Relaxed point defects in Pt2Ge5 (C2/c)

Each is one defect in a periodic cell, named by the atoms that it adds and removes. Nearby atoms may have rearranged, and its site needn't be the most stable one. Unless it was free, the lattice is the bulk crystal's, which may come from another functional.

Sb in place of one Pt atom (Ge60Pt23Sb), relaxed in r2SCAN:
84
Lattice="-4.7649 9.4109 -5.9002 4.7649 9.4109 5.9002 13.4085 0 -0.0307" pbc="T T T"
Ge 5.516 8.632 -4.55
Ge 7.995 8.97 -4.361
Ge 4.094 11.767 -4.329
Ge -2.657 8.372 -4.176
Pt -0.337 7.799 -3.57
Pt 6.332 10.963 -3.6
Ge 8.927 5.487 -3.163
Ge 2.199 8.666 -3.148
Ge 8.743 11.806 -2.988
Ge 6.447 7.03 -2.759
Ge -0.278 10.166 -2.754
Ge 6.391 13.353 -2.785
Pt 2.377 4.748 -2.342
Pt 9.067 7.842 -2.328
Pt 2.35 11.012 -2.315
Pt 9.05 14.166 -2.325
Ge 4.61 3.922 -1.6
Ge 11.329 7.063 -1.565
Ge 4.601 10.194 -1.609
Ge 11.316 13.336 -1.635
Ge 7.18 3.47 -1.508
Ge 0.518 6.636 -1.475
Ge 0.494 12.882 -1.484
Ge 7.192 16.024 -1.483
Ge 3.088 7.071 -1.371
Ge 7.162 9.731 -1.439
Ge 9.779 10.168 -1.355
Ge 9.774 16.467 -1.357
Ge 9.743 3.911 -1.338
Ge 3.077 13.323 -1.347
Pt 12.028 4.752 -0.652
Pt 12.032 11.012 -0.661
Pt 12.043 17.283 -0.658
Pt 5.351 1.585 -0.648
Pt 5.338 7.868 -0.635
Pt 5.342 14.148 -0.638
Ge 1.121 4.087 -0.265
Ge 7.943 0.76 -0.223
Ge 7.927 7.026 -0.194
Ge 1.257 10.183 -0.188
Ge 7.949 13.329 -0.18
Ge 1.231 16.422 -0.214
Ge 11.767 2.414 0.072
Ge 12.182 14.926 0.148
Ge 5.469 5.516 0.19
Ge 12.204 8.668 0.182
Ge 5.474 11.794 0.169
Ge 5.479 18.052 0.179
Pt 8.074 4.676 0.628
Pt 1.368 7.828 0.628
Pt 8.076 10.965 0.628
Pt 1.381 14.073 0.631
Pt 8.07 17.233 0.611
Sb 1.453 1.553 0.676
Ge 10.33 5.534 1.32
Ge 3.637 8.647 1.299
Ge 10.35 11.784 1.322
Ge 3.654 14.917 1.312
Ge 3.891 2.437 1.361
Ge 6.381 2.786 1.436
Ge 6.246 9.073 1.441
Ge 12.927 12.221 1.431
Ge 12.919 5.972 1.482
Ge 6.241 15.353 1.468
Ge 2.099 5.506 1.619
Ge 8.833 8.64 1.582
Ge 2.094 11.772 1.605
Ge 8.83 14.913 1.597
Pt 4.381 4.733 2.341
Pt 11.08 7.82 2.314
Pt 4.359 10.959 2.294
Pt 11.105 14.106 2.295
Ge 13.688 8.647 2.746
Ge 6.933 11.822 2.742
Ge 6.963 5.497 2.768
Ge 4.465 7.07 3.117
Ge 11.223 10.181 3.101
Ge 4.461 13.323 3.117
Pt 13.803 11.005 3.539
Pt 7.123 7.852 3.568
Ge 16.087 10.138 4.196
Ge 9.385 7.043 4.29
Ge 5.278 9.632 4.273
Ge 8.006 10.141 4.294

Sb in place of one Ge atom (Ge59Pt24Sb), relaxed in r2SCAN:
84
Lattice="-4.7649 9.4109 -5.9002 4.7649 9.4109 5.9002 13.4085 0 -0.0307" pbc="T T T"
Ge 5.572 8.645 -4.574
Ge 8.152 9.061 -4.434
Ge -2.657 8.617 -4.327
Ge 4.037 11.78 -4.316
Pt -0.392 7.811 -3.594
Pt 6.307 10.962 -3.617
Ge 8.854 11.85 -3.256
Ge 8.922 5.458 -3.165
Ge 2.199 8.645 -3.15
Ge 6.456 7.058 -2.781
Ge -0.239 10.174 -2.795
Ge 6.409 13.321 -2.79
Pt 9.057 7.784 -2.38
Pt 2.346 4.744 -2.325
Pt 2.311 11.016 -2.336
Pt 9.059 14.151 -2.336
Ge 4.608 3.921 -1.619
Ge 11.335 7.027 -1.635
Ge 4.521 10.193 -1.608
Ge 11.331 13.344 -1.629
Ge 7.193 3.475 -1.485
Ge 0.5 6.597 -1.482
Ge 0.499 12.886 -1.483
Ge 7.2 16.02 -1.502
Ge 9.783 3.894 -1.354
Ge 3.074 7.056 -1.36
Ge 7.003 9.798 -1.431
Sb 9.758 10.179 -1.358
Ge 3.07 13.338 -1.362
Ge 9.781 16.464 -1.362
Pt 5.336 1.601 -0.651
Pt 12.054 4.722 -0.66
Pt 12.046 17.283 -0.659
Pt 5.326 7.878 -0.64
Pt 12.155 11.023 -0.648
Pt 5.337 14.143 -0.646
Ge 7.942 0.767 -0.199
Ge 1.247 3.901 -0.188
Ge 7.944 7.035 -0.216
Ge 1.252 10.171 -0.173
Ge 7.944 13.334 -0.195
Ge 1.239 16.43 -0.191
Ge 12.158 2.363 0.13
Ge 5.469 5.52 0.168
Ge 12.222 8.635 0.163
Ge 5.46 11.794 0.18
Ge 12.179 14.932 0.163
Ge 5.473 18.063 0.163
Pt 1.382 1.538 0.615
Pt 8.078 4.686 0.619
Pt 1.387 7.808 0.629
Pt 1.383 14.076 0.628
Pt 8.076 17.234 0.613
Pt 8.073 10.985 0.657
Ge 3.637 2.36 1.339
Ge 10.346 5.51 1.311
Ge 3.644 14.907 1.338
Ge 3.639 8.626 1.351
Ge 10.345 11.804 1.392
Ge 6.219 2.821 1.452
Ge 12.932 5.939 1.452
Ge 6.213 9.083 1.492
Ge 12.937 12.221 1.467
Ge 6.228 15.357 1.457
Ge 2.11 5.495 1.601
Ge 8.798 8.626 1.6
Ge 2.113 11.762 1.607
Ge 8.812 14.926 1.595
Pt 4.374 4.68 2.311
Pt 11.074 7.82 2.293
Pt 4.375 10.944 2.318
Pt 11.083 14.113 2.307
Ge 13.688 8.643 2.742
Ge 6.981 5.519 2.751
Ge 6.961 11.794 2.78
Ge 4.504 7.033 3.134
Ge 11.222 10.166 3.121
Ge 4.496 13.309 3.124
Pt 7.111 7.867 3.579
Pt 13.812 11 3.561
Ge 9.379 7.052 4.28
Ge 16.077 10.174 4.251
Ge 5.25 9.726 4.435
Ge 7.839 10.189 4.546

One Ge vacancy (Ge59Pt24), relaxed in r2SCAN:
83
Lattice="-4.7649 9.4109 -5.9002 4.7649 9.4109 5.9002 13.4085 0 -0.0307" pbc="T T T"
Ge 5.532 8.626 -4.554
Ge -2.718 8.61 -4.315
Ge 8.07 9.115 -4.32
Ge 3.999 11.796 -4.325
Pt 6.264 10.953 -3.712
Pt -0.42 7.818 -3.596
Ge 8.892 5.482 -3.196
Ge 2.21 8.688 -3.133
Ge 8.792 11.739 -3.094
Ge -0.495 10.144 -2.751
Ge 6.408 13.286 -2.822
Ge 6.472 7.103 -2.736
Pt 9.064 7.825 -2.387
Pt 2.312 4.738 -2.313
Pt 2.502 11.005 -2.31
Pt 8.996 14.149 -2.338
Ge 4.882 10.107 -1.709
Ge 11.259 13.307 -1.652
Ge 4.581 3.923 -1.604
Ge 11.296 7.055 -1.614
Ge 7.174 3.457 -1.501
Ge 0.469 6.608 -1.485
Ge 0.468 12.793 -1.484
Ge 7.173 16.008 -1.5
Ge 9.767 3.923 -1.397
Ge 3.05 7.054 -1.386
Ge 9.769 16.473 -1.375
Ge 9.462 10.107 -1.293
Ge 3.086 13.307 -1.349
Pt 12.036 4.738 -0.689
Pt 11.84 11.005 -0.691
Pt 5.35 14.149 -0.664
Pt 5.306 1.592 -0.646
Pt 5.282 7.825 -0.613
Pt 12.05 17.29 -0.63
Ge 7.873 7.104 -0.266
Ge 7.944 0.763 -0.213
Ge 1.216 3.895 -0.166
Ge 1.44 10.143 -0.215
Ge 7.938 13.286 -0.18
Ge 1.214 16.432 -0.198
Ge 12.204 2.385 0.106
Ge 12.137 8.689 0.132
Ge 5.553 11.739 0.092
Ge 12.137 14.914 0.135
Ge 5.455 5.482 0.195
Ge 5.453 18.063 0.173
Pt 8.012 4.708 0.589
Pt 1.356 7.817 0.627
Pt 1.37 14.062 0.601
Pt 8.052 17.22 0.613
Pt 1.304 1.523 0.653
Pt 8.081 10.953 0.711
Ge 3.594 2.358 1.315
Ge 10.301 5.49 1.295
Ge 3.656 8.61 1.345
Ge 6.276 9.116 1.32
Ge 10.346 11.797 1.324
Ge 3.634 14.908 1.309
Ge 12.887 5.963 1.44
Ge 12.936 12.171 1.389
Ge 6.174 2.762 1.511
Ge 6.224 15.374 1.459
Ge 2.069 5.496 1.621
Ge 8.814 8.627 1.553
Ge 2.109 11.771 1.618
Ge 8.81 14.9 1.604
Pt 4.334 4.651 2.329
Pt 11.058 7.81 2.287
Pt 4.401 10.933 2.276
Pt 11.099 14.118 2.309
Ge 13.658 8.651 2.727
Ge 6.974 5.503 2.764
Ge 6.91 11.795 2.794
Ge 4.488 7.021 3.128
Ge 11.166 10.174 3.113
Ge 4.488 13.306 3.095
Pt 7.061 7.879 3.53
Pt 13.806 11.003 3.546
Ge 9.342 7.063 4.274
Ge 16.064 10.186 4.27
Ge 5.233 9.714 4.416
Ge 7.811 10.187 4.532
